Relaxed point defects in RaSrTa2O7 (Immm)

Each is one defect in a periodic cell, named by the atoms that it adds and removes. Nearby atoms may have rearranged, and its site needn't be the most stable one. Unless it was free, the lattice is the bulk crystal's, which may come from another functional.

Ta in place of one Ra atom (O56Ra7Sr8Ta17, charge +3), loosely relaxed in r2SCAN:
88
Lattice="7.9971 7.8783 0 7.9971 -7.8783 0 1.9993 -3.9391 -10.3533" pbc="T T T"
O 10.029 -9.59 -10.291
O 5.938 -6.165 -10.256
O 9.912 -6.15 -10.291
O 14.055 -6.18 -10.283
Sr 11.98 -3.922 -10.321
O 5.944 -1.697 -10.285
O 9.922 -1.729 -10.288
O 10.035 1.714 -10.287
O 14.063 -1.734 -10.248
O 6.278 -3.935 -8.681
O 9.716 3.942 -8.713
O 9.895 -3.936 -8.63
O 14.073 -3.946 -8.621
O 3.995 -2.556 -8.555
O 11.984 -5.798 -8.455
O 3.992 -5.317 -8.545
Ta 9.921 -9.842 -8.367
Ta 6.053 -5.913 -8.352
O 11.984 -2.078 -8.431
Ta 6.051 -1.959 -8.362
Ta 9.922 1.968 -8.363
O 7.964 -6.059 -8.27
O 7.963 -1.812 -8.279
O 16.015 -1.823 -8.255
O 8.013 1.828 -8.27
Ta 10.015 -5.9 -8.223
Ta 13.949 -5.902 -8.215
Ta 10.015 -1.966 -8.219
Ta 13.952 -1.968 -8.212
O 10.212 -7.931 -8.041
O 5.766 -0.056 -8.022
O 10.206 0.057 -8.039
O 13.768 0.057 -8.002
Ta 3.992 -3.936 -7.031
O 5.444 -5.258 -6.527
O 2.52 -2.611 -6.548
O 5.451 -2.6 -6.541
O 10.511 2.613 -6.545
O 9.968 -5.599 -6.392
O 13.994 -5.609 -6.383
O 9.957 -2.274 -6.389
O 14.006 -2.292 -6.377
Ra 7.823 -3.923 -5.54
Ra 8.137 3.921 -5.545
Ra 11.981 -3.921 -5.429
Ra 10.019 -7.959 -4.987
Ra 5.984 -0.077 -4.951
Ra 13.928 0.074 -4.952
Ra 10.015 0.076 -4.94
O 7.982 -6.199 -3.99
O 15.975 -1.681 -3.988
O 3.999 1.607 -3.952
O 7.997 -1.682 -3.932
O 3.993 -1.621 -3.949
O 11.964 -1.613 -3.894
O 11.967 1.606 -3.883
O 8.008 1.681 -3.93
Ta 7.983 -5.923 -2.174
O 12.008 -3.952 -2.171
Ta 3.989 -1.97 -2.18
Ta 7.979 5.923 -2.171
O 7.965 -3.95 -2.144
Ta 7.99 -1.958 -2.1
Ta 11.975 -1.942 -2.073
Ta 3.992 1.938 -2.147
Ta 7.995 1.956 -2.099
Ta 11.979 1.972 -2.107
O 7.958 3.948 -2.14
O 4.007 -3.932 -2.049
O 6.003 -5.954 -1.869
O 9.983 -5.931 -1.916
O 1.979 -1.952 -1.92
O 5.982 -1.925 -1.871
O 13.994 -1.923 -1.867
O 5.982 1.922 -1.868
O 9.981 -1.984 -1.806
O 9.98 1.98 -1.804
O 7.97 -7.879 -1.694
O 8.029 -0.001 -1.665
O 4.001 -0.006 -1.635
O 11.936 -0.001 -1.602
Sr 1.973 -0.011 -0.221
Sr 5.979 -3.938 -0.133
Sr 9.979 -3.885 -0.057
Sr 6.064 -0.009 -0.069
Sr 13.906 0.016 -0.065
Sr 5.994 3.939 -0.128
Sr 9.996 3.891 -0.072

One Sr vacancy (O112Ra16Sr15Ta32, charge -2), relaxed in r2SCAN:
175
Lattice="11.9957 -7.8783 0 9.9964 3.9391 -10.3533 9.9964 3.9391 10.3533" pbc="T T T"
O 9.991 3.924 -8.703
O 19.983 -2.008 -8.461
O 11.997 1.994 -8.478
Ta 18.011 -1.98 -8.267
Ta 22.029 -1.952 -8.304
Ta 10 1.988 -8.271
Ta 14.004 1.987 -8.269
O 13.996 -0.006 -8.126
O 17.988 -0.002 -8.117
O 21.984 -2.293 -6.452
O 13.997 -2.299 -6.421
O 17.984 -2.3 -6.422
O 9.997 2.281 -6.423
O 13.995 2.274 -6.421
O 17.981 2.295 -6.424
Ra 20.004 -3.931 -5.475
Ra 11.996 3.955 -5.5
Ra 15.987 3.951 -5.479
Ra 15.999 -3.939 -5.428
Ra 10.003 -0.01 -4.875
Ra 13.995 -0.014 -4.854
Ra 17.982 -0.006 -4.879
Ra 21.987 0.001 -4.927
O 16.005 -6.231 -3.903
O 11.984 -1.646 -3.903
O 16.002 -1.644 -3.902
O 20.003 -1.638 -3.932
O 23.989 -1.639 -3.933
O 8.01 1.646 -3.93
O 19.996 1.638 -3.927
O 11.996 1.666 -3.933
O 15.994 1.66 -3.931
O 15.991 6.241 -3.927
O 11.937 -3.939 -2.248
O 16.054 -3.938 -2.246
O 19.998 -3.935 -2.237
O 11.995 3.947 -2.228
O 15.99 3.945 -2.229
O 19.997 3.935 -2.229
Ta 15.961 -5.892 -2.051
Ta 8.013 -1.959 -2.085
Ta 12.028 -1.986 -2.051
Ta 15.957 -1.986 -2.051
Ta 19.975 -1.958 -2.088
Ta 23.984 -1.959 -2.089
Ta 7.981 1.96 -2.085
Ta 11.987 1.954 -2.085
Ta 15.991 1.953 -2.084
Ta 19.994 1.961 -2.084
Ta 23.999 1.961 -2.089
Ta 15.993 5.919 -2.084
O 13.996 -6.016 -1.925
O 6.001 -1.947 -1.873
O 9.987 -1.936 -1.893
O 13.994 -1.861 -1.926
O 18.003 -1.93 -1.894
O 21.992 -1.935 -1.874
O 25.988 -1.938 -1.877
O 6.008 1.936 -1.893
O 9.994 1.949 -1.873
O 13.993 1.947 -1.876
O 17.996 1.949 -1.877
O 21.995 1.939 -1.878
O 25.991 1.936 -1.875
O 17.991 5.931 -1.876
O 4.008 -0.015 -1.656
O 11.986 0.016 -1.656
O 16 0.017 -1.652
O 7.997 0.001 -1.638
O 19.995 0.003 -1.636
O 23.991 0.001 -1.641
O 27.988 -0.001 -1.636
O 11.916 -5.747 -0.001
O 16.074 -5.749 -0.001
Sr 6.001 -3.94 0
Sr 10.023 -3.939 0
Sr 17.966 -3.937 -0.001
Sr 21.988 -3.937 -0.001
O 3.999 -2.252 0
O 8.003 -2.248 0
O 19.991 -2.241 0
O 23.992 -2.231 0
O 11.916 -2.129 -0.001
O 16.074 -2.129 -0.001
Sr 2.004 0.03 0
Sr 5.984 0.018 -0.001
Sr 10.01 -0.017 -0.001
Sr 13.99 -0.028 -0.001
Sr 17.976 -0.022 -0.001
Sr 21.994 -0.002 0
Sr 25.989 0.004 0
Sr 30.006 0.023 -0.001
O 7.991 2.25 -0.001
O 19.999 2.24 -0.001
O 23.991 2.232 -0.001
O 27.991 2.243 -0.001
O 11.995 2.254 -0.001
O 15.996 2.253 -0.001
Sr 13.988 3.94 -0.001
Sr 17.993 3.94 -0.001
Sr 21.999 3.94 0
O 15.988 5.64 0
O 19.991 5.626 0
O 7.997 0.001 1.637
O 19.995 0.003 1.635
O 23.991 0.001 1.64
O 27.988 -0.001 1.635
O 4.008 -0.015 1.655
O 11.987 0.017 1.654
O 15.999 0.017 1.651
O 13.996 -6.016 1.924
O 6 -1.947 1.872
O 9.987 -1.934 1.892
O 13.993 -1.862 1.924
O 18.002 -1.93 1.893
O 21.991 -1.935 1.873
O 25.987 -1.937 1.877
O 6.007 1.936 1.892
O 9.993 1.949 1.872
O 13.993 1.947 1.875
O 17.996 1.949 1.876
O 21.995 1.939 1.877
O 25.991 1.937 1.873
O 17.991 5.931 1.876
Ta 15.962 -5.89 2.05
Ta 12.027 -1.985 2.049
Ta 15.956 -1.984 2.049
Ta 8.012 -1.958 2.084
Ta 19.974 -1.958 2.086
Ta 23.983 -1.959 2.088
Ta 7.981 1.961 2.084
Ta 11.987 1.955 2.084
Ta 15.99 1.954 2.083
Ta 19.993 1.961 2.083
Ta 23.998 1.961 2.088
Ta 15.993 5.92 2.083
O 11.935 -3.939 2.245
O 16.054 -3.937 2.244
O 19.998 -3.935 2.236
O 11.994 3.947 2.227
O 15.989 3.945 2.229
O 19.997 3.935 2.229
O 16.005 -6.23 3.902
O 11.984 -1.646 3.901
O 16.001 -1.644 3.901
O 20.002 -1.638 3.931
O 23.988 -1.638 3.932
O 8.009 1.646 3.929
O 19.996 1.639 3.926
O 11.996 1.666 3.932
O 15.993 1.66 3.93
O 15.991 6.241 3.926
Ra 10.002 -0.011 4.874
Ra 13.993 -0.015 4.854
Ra 17.98 -0.007 4.878
Ra 21.985 0 4.926
Ra 16.001 -3.938 5.427
Ra 20.006 -3.931 5.474
Ra 11.997 3.955 5.499
Ra 15.988 3.951 5.478
O 13.998 -2.299 6.42
O 17.984 -2.3 6.421
O 9.997 2.281 6.423
O 13.995 2.274 6.42
O 17.981 2.294 6.423
O 21.985 -2.295 6.451
O 13.997 -0.006 8.125
O 17.988 -0.002 8.116
Ta 18.011 -1.98 8.266
Ta 22.029 -1.952 8.303
Ta 10 1.987 8.27
Ta 14.004 1.986 8.268
O 19.984 -2.008 8.46
O 11.998 1.993 8.478
O 9.991 3.923 8.702
